Relaxed structures from a DFT study of CCHCHCCHO adsorbed on Rh(211)

They can include metastable forms and reference structures, such as a clean host or a free molecule. Learned potentials proposed many of the starting structures, and made any amorphous part.

A slab (C5H3ORh72), relaxed in rev-vdW-DF2 with the first 36 atoms held:
81
Lattice="10.4379 0 0 -2.0876 10.227 0 0 0 25" pbc="T T F"
Rh 9.394 0.852 6
Rh 7.307 2.557 6
Rh 5.219 4.261 6
Rh 3.131 5.966 6
Rh 1.044 7.67 6
Rh -1.044 9.375 6
Rh 3.479 0 6.778
Rh 1.392 1.704 6.778
Rh -0.696 3.409 6.778
Rh 7.654 5.114 6.778
Rh 5.567 6.818 6.778
Rh 3.479 8.523 6.778
Rh 5.915 0.852 7.556
Rh 3.827 2.557 7.556
Rh 1.74 4.261 7.556
Rh -0.348 5.966 7.556
Rh 8.002 7.67 7.556
Rh 5.915 9.375 7.556
Rh 0 0 8.334
Rh 8.35 1.704 8.334
Rh 6.263 3.409 8.334
Rh 4.175 5.114 8.334
Rh 2.088 6.818 8.334
Rh 0 8.523 8.334
Rh 2.436 0.852 9.112
Rh 0.348 2.557 9.112
Rh 8.698 4.261 9.112
Rh 6.611 5.966 9.112
Rh 4.523 7.67 9.112
Rh 2.436 9.375 9.112
Rh 6.959 0 9.89
Rh 4.871 1.704 9.89
Rh 2.783 3.409 9.89
Rh 0.696 5.114 9.89
Rh -1.392 6.818 9.89
Rh 6.959 8.523 9.89
Rh 9.386 0.831 10.646
Rh 7.306 2.539 10.628
Rh 5.195 4.26 10.648
Rh 1.04 7.661 10.649
Rh -1.05 9.367 10.645
Rh 3.124 5.945 10.665
Rh 1.369 1.686 11.411
Rh 9.715 3.393 11.403
Rh 7.644 5.11 11.385
Rh 5.537 6.771 11.437
Rh 3.461 8.503 11.408
Rh 1.37 10.211 11.4
Rh 5.907 0.859 12.181
Rh 3.822 2.558 12.188
Rh 1.73 4.262 12.181
Rh -0.35 5.968 12.188
Rh 8.008 7.662 12.173
Rh 5.912 9.363 12.174
Rh 6.242 3.381 12.918
Rh 8.353 1.67 13.003
Rh 2.096 6.833 13.003
Rh 0.013 8.518 13.04
Rh -2.085 10.216 13.024
Rh 4.149 5.134 13.301
Rh 2.434 0.811 13.706
Rh 0.274 2.526 13.693
Rh 4.51 7.71 13.723
Rh 2.429 9.422 13.71
Rh 8.716 4.234 13.78
Rh 6.603 5.986 13.803
Rh 0.654 5.093 14.449
Rh -1.393 6.857 14.427
Rh 6.932 8.504 14.419
Rh 4.851 10.205 14.418
Rh 4.94 1.784 14.532
Rh 2.624 3.25 14.467
C 6.914 4.192 14.612
C 3.971 4.601 15.272
C 6.219 3.398 15.596
O 1.922 5.865 15.837
C 4.847 3.62 15.914
C 2.794 4.919 16.059
H 6.825 2.818 16.302
H 4.521 3.263 16.899
H 2.721 4.437 17.054

A slab (C5H3ORh72), relaxed in rev-vdW-DF2 with the first 36 atoms held:
81
Lattice="10.4379 0 0 -2.0876 10.227 0 0 0 25" pbc="T T F"
Rh 9.394 0.852 6
Rh 7.307 2.557 6
Rh 5.219 4.261 6
Rh 3.131 5.966 6
Rh 1.044 7.67 6
Rh -1.044 9.375 6
Rh 3.479 0 6.778
Rh 1.392 1.704 6.778
Rh -0.696 3.409 6.778
Rh 7.654 5.114 6.778
Rh 5.567 6.818 6.778
Rh 3.479 8.523 6.778
Rh 5.915 0.852 7.556
Rh 3.827 2.557 7.556
Rh 1.74 4.261 7.556
Rh -0.348 5.966 7.556
Rh 8.002 7.67 7.556
Rh 5.915 9.375 7.556
Rh 0 0 8.334
Rh 8.35 1.704 8.334
Rh 6.263 3.409 8.334
Rh 4.175 5.114 8.334
Rh 2.088 6.818 8.334
Rh 0 8.523 8.334
Rh 2.436 0.852 9.112
Rh 0.348 2.557 9.112
Rh 8.698 4.261 9.112
Rh 6.611 5.966 9.112
Rh 4.523 7.67 9.112
Rh 2.436 9.375 9.112
Rh 6.959 0 9.89
Rh 4.871 1.704 9.89
Rh 2.783 3.409 9.89
Rh 0.696 5.114 9.89
Rh -1.392 6.818 9.89
Rh 6.959 8.523 9.89
Rh 9.392 0.834 10.644
Rh 7.314 2.536 10.624
Rh 5.201 4.258 10.633
Rh 1.045 7.669 10.639
Rh -1.051 9.368 10.648
Rh 3.123 5.948 10.659
Rh 1.371 1.683 11.412
Rh 9.713 3.392 11.413
Rh 7.647 5.109 11.387
Rh 3.465 8.498 11.423
Rh 1.372 10.212 11.404
Rh 5.538 6.775 11.456
Rh 5.913 0.85 12.178
Rh 3.823 2.557 12.185
Rh 1.724 4.259 12.176
Rh -0.354 5.979 12.169
Rh 8.005 7.662 12.172
Rh 5.899 9.341 12.193
Rh 6.255 3.368 12.902
Rh 8.367 1.658 12.999
Rh 2.06 6.824 12.992
Rh 0.006 8.526 13.036
Rh -2.085 10.217 13.032
Rh 4.172 5.128 13.15
Rh 2.441 0.85 13.715
Rh 0.318 2.535 13.713
Rh 2.419 9.428 13.709
Rh 8.713 4.214 13.805
Rh 6.62 5.964 13.81
Rh 4.484 7.682 13.813
Rh 2.688 3.384 14.448
Rh 0.637 5.078 14.413
Rh -1.369 6.829 14.43
Rh 6.949 8.493 14.423
Rh 4.859 10.218 14.417
Rh 4.936 1.781 14.518
C 6.909 4.15 14.614
C 4.082 4.75 15.16
C 6.169 3.35 15.572
O 3.765 7.061 15.725
C 4.786 3.642 15.839
C 3.681 5.839 16.017
H 6.737 2.777 16.314
H 4.424 3.388 16.845
H 3.333 5.603 17.043

A slab (C5H3ORh72), relaxed in rev-vdW-DF2 with the first 36 atoms held:
81
Lattice="10.4379 0 0 -2.0876 10.227 0 0 0 25" pbc="T T F"
Rh 9.394 0.852 6
Rh 7.307 2.557 6
Rh 5.219 4.261 6
Rh 3.131 5.966 6
Rh 1.044 7.67 6
Rh -1.044 9.375 6
Rh 3.479 0 6.778
Rh 1.392 1.704 6.778
Rh -0.696 3.409 6.778
Rh 7.654 5.114 6.778
Rh 5.567 6.818 6.778
Rh 3.479 8.523 6.778
Rh 5.915 0.852 7.556
Rh 3.827 2.557 7.556
Rh 1.74 4.261 7.556
Rh -0.348 5.966 7.556
Rh 8.002 7.67 7.556
Rh 5.915 9.375 7.556
Rh 0 0 8.334
Rh 8.35 1.704 8.334
Rh 6.263 3.409 8.334
Rh 4.175 5.114 8.334
Rh 2.088 6.818 8.334
Rh 0 8.523 8.334
Rh 2.436 0.852 9.112
Rh 0.348 2.557 9.112
Rh 8.698 4.261 9.112
Rh 6.611 5.966 9.112
Rh 4.523 7.67 9.112
Rh 2.436 9.375 9.112
Rh 6.959 0 9.89
Rh 4.871 1.704 9.89
Rh 2.783 3.409 9.89
Rh 0.696 5.114 9.89
Rh -1.392 6.818 9.89
Rh 6.959 8.523 9.89
Rh 3.127 5.954 10.637
Rh 1.036 7.661 10.633
Rh 9.376 0.843 10.662
Rh 7.296 2.551 10.657
Rh 5.208 4.254 10.656
Rh -1.055 9.362 10.651
Rh 1.369 1.688 11.4
Rh 9.722 3.395 11.398
Rh 7.624 5.103 11.406
Rh 5.546 6.8 11.408
Rh 3.459 8.497 11.421
Rh 1.376 10.199 11.42
Rh 5.898 0.83 12.194
Rh 3.826 2.565 12.175
Rh 1.733 4.269 12.176
Rh -0.37 5.96 12.152
Rh 7.988 7.689 12.214
Rh 5.906 9.365 12.187
Rh 8.343 1.71 13.043
Rh 6.268 3.417 13.041
Rh 4.157 5.128 13.025
Rh 2.079 6.835 13.028
Rh -0.003 8.535 13.028
Rh 8.335 10.219 13.029
Rh 2.401 0.906 13.702
Rh 0.324 2.553 13.694
Rh 8.692 4.256 13.707
Rh 6.597 5.959 13.694
Rh 4.506 7.63 13.783
Rh 2.358 9.461 13.86
Rh 4.826 1.769 14.425
Rh 2.725 3.398 14.418
Rh 0.691 5.126 14.448
Rh -1.346 6.795 14.433
Rh 6.93 0 14.469
Rh 6.974 8.457 14.482
C 0.79 7.231 14.589
C 1.27 8.262 15.502
C 3.928 8.404 15.546
C 2.559 8.724 15.918
H 0.464 8.769 16.051
O 6.223 8.689 16.354
C 4.948 8.969 16.398
H 2.483 9.453 16.739
H 4.63 9.52 17.303

A slab (C5H3ORh72), relaxed in rev-vdW-DF2 with the first 36 atoms held:
81
Lattice="10.4379 0 0 -2.0876 10.227 0 0 0 25" pbc="T T F"
Rh 9.394 0.852 6
Rh 7.307 2.557 6
Rh 5.219 4.261 6
Rh 3.131 5.966 6
Rh 1.044 7.67 6
Rh -1.044 9.375 6
Rh 3.479 0 6.778
Rh 1.392 1.704 6.778
Rh -0.696 3.409 6.778
Rh 7.654 5.114 6.778
Rh 5.567 6.818 6.778
Rh 3.479 8.523 6.778
Rh 5.915 0.852 7.556
Rh 3.827 2.557 7.556
Rh 1.74 4.261 7.556
Rh -0.348 5.966 7.556
Rh 8.002 7.67 7.556
Rh 5.915 9.375 7.556
Rh 0 0 8.334
Rh 8.35 1.704 8.334
Rh 6.263 3.409 8.334
Rh 4.175 5.114 8.334
Rh 2.088 6.818 8.334
Rh 0 8.523 8.334
Rh 2.436 0.852 9.112
Rh 0.348 2.557 9.112
Rh 8.698 4.261 9.112
Rh 6.611 5.966 9.112
Rh 4.523 7.67 9.112
Rh 2.436 9.375 9.112
Rh 6.959 0 9.89
Rh 4.871 1.704 9.89
Rh 2.783 3.409 9.89
Rh 0.696 5.114 9.89
Rh -1.392 6.818 9.89
Rh 6.959 8.523 9.89
Rh 9.388 0.845 10.646
Rh 7.3 2.547 10.644
Rh 3.136 5.946 10.65
Rh 1.025 7.669 10.63
Rh -1.062 9.363 10.647
Rh 5.2 4.251 10.665
Rh 1.376 1.678 11.417
Rh 9.726 3.385 11.397
Rh 7.637 5.092 11.408
Rh 5.529 6.784 11.439
Rh 3.476 8.515 11.389
Rh 1.382 10.196 11.409
Rh 5.913 0.849 12.192
Rh 3.835 2.541 12.173
Rh 1.734 4.262 12.175
Rh -0.342 5.96 12.183
Rh 7.992 7.668 12.176
Rh 5.904 9.384 12.175
Rh 2.063 6.796 12.922
Rh 10.43 0.002 13.028
Rh 8.34 1.715 13.041
Rh 6.275 3.411 12.99
Rh -0.035 8.524 13.01
Rh 4.207 5.088 13.286
Rh 2.431 0.784 13.711
Rh 0.285 2.552 13.709
Rh 8.74 4.268 13.712
Rh 6.655 5.96 13.727
Rh 4.545 7.666 13.802
Rh 2.404 9.388 13.797
Rh 6.987 0.013 14.433
Rh 2.66 3.25 14.371
Rh 9.03 6.797 14.419
Rh 6.942 8.496 14.421
Rh 4.88 1.707 14.481
Rh 0.765 5.193 14.538
C 2.732 7.594 14.618
C 3.691 4.718 15.295
C 2.099 6.744 15.601
C 2.58 5.436 15.931
O 5.318 3.075 16.004
C 4.779 4.214 16.109
H 1.41 7.221 16.309
H 5.171 4.859 16.921
H 2.287 5.064 16.921

A slab (C5H3ORh72), relaxed in rev-vdW-DF2 with the first 36 atoms held:
81
Lattice="10.4379 0 0 -2.0876 10.227 0 0 0 25" pbc="T T F"
Rh 9.394 0.852 6
Rh 7.307 2.557 6
Rh 5.219 4.261 6
Rh 3.131 5.966 6
Rh 1.044 7.67 6
Rh -1.044 9.375 6
Rh 3.479 0 6.778
Rh 1.392 1.704 6.778
Rh -0.696 3.409 6.778
Rh 7.654 5.114 6.778
Rh 5.567 6.818 6.778
Rh 3.479 8.523 6.778
Rh 5.915 0.852 7.556
Rh 3.827 2.557 7.556
Rh 1.74 4.261 7.556
Rh -0.348 5.966 7.556
Rh 8.002 7.67 7.556
Rh 5.915 9.375 7.556
Rh 0 0 8.334
Rh 8.35 1.704 8.334
Rh 6.263 3.409 8.334
Rh 4.175 5.114 8.334
Rh 2.088 6.818 8.334
Rh 0 8.523 8.334
Rh 2.436 0.852 9.112
Rh 0.348 2.557 9.112
Rh 8.698 4.261 9.112
Rh 6.611 5.966 9.112
Rh 4.523 7.67 9.112
Rh 2.436 9.375 9.112
Rh 6.959 0 9.89
Rh 4.871 1.704 9.89
Rh 2.783 3.409 9.89
Rh 0.696 5.114 9.89
Rh -1.392 6.818 9.89
Rh 6.959 8.523 9.89
Rh 9.363 0.851 10.619
Rh 5.214 4.264 10.625
Rh 3.129 5.963 10.644
Rh 1.038 7.649 10.645
Rh -1.048 9.358 10.628
Rh 7.3 2.537 10.66
Rh 1.378 1.693 11.405
Rh 9.723 3.372 11.42
Rh 7.639 5.091 11.401
Rh 5.547 6.799 11.405
Rh 3.463 8.505 11.4
Rh 1.371 10.206 11.408
Rh 5.912 0.858 12.185
Rh 3.834 2.569 12.168
Rh 1.727 4.244 12.18
Rh -0.351 5.969 12.189
Rh 7.985 7.654 12.183
Rh 5.914 9.374 12.18
Rh -2.061 10.21 12.923
Rh 6.242 3.425 12.988
Rh 4.167 5.104 13.037
Rh 2.084 6.808 13.028
Rh 0.022 8.487 13.134
Rh 8.338 1.703 13.17
Rh 8.674 4.301 13.706
Rh 6.575 5.971 13.703
Rh 4.54 7.663 13.702
Rh 2.464 9.336 13.702
Rh 2.457 0.855 13.797
Rh 0.322 2.526 13.867
Rh 4.838 1.683 14.427
Rh 2.74 3.375 14.414
Rh 0.662 5.079 14.419
Rh 8.978 6.736 14.441
Rh 6.997 8.631 14.54
C -0.849 9.678 14.46
Rh 4.766 10.134 14.477
C 9.492 1.421 15.05
C 8.229 2.087 15.358
H 8.23 3.184 15.579
C -1.706 9.486 15.601
C 9.688 0.138 15.757
O 7.192 1.421 15.848
H -1.363 8.902 16.464
H 9.152 0.073 16.714
